Relaxed crystal structures

ZrPdSn (F-43m), relaxed in r2SCANh:
{"group": "F-43m", "cell": {"a": 6.343}, "sites": [["Zr", "4a", 0, 0, 0], ["Pd", "4c", 0.25, 0.25, 0.25], ["Sn", "4b", 0.5, 0.5, 0.5]]}

ZrPdSn (P63/mmc), relaxed in r2SCANh:
{"group": "P6_3/mmc", "cell": {"a": 4.649, "c": 6.153}, "sites": [["Zr", "2a", 0, 0, 0], ["Pd", "2c", "1/3", "2/3", 0.25], ["Sn", "2d", "1/3", "2/3", 0.75]]}
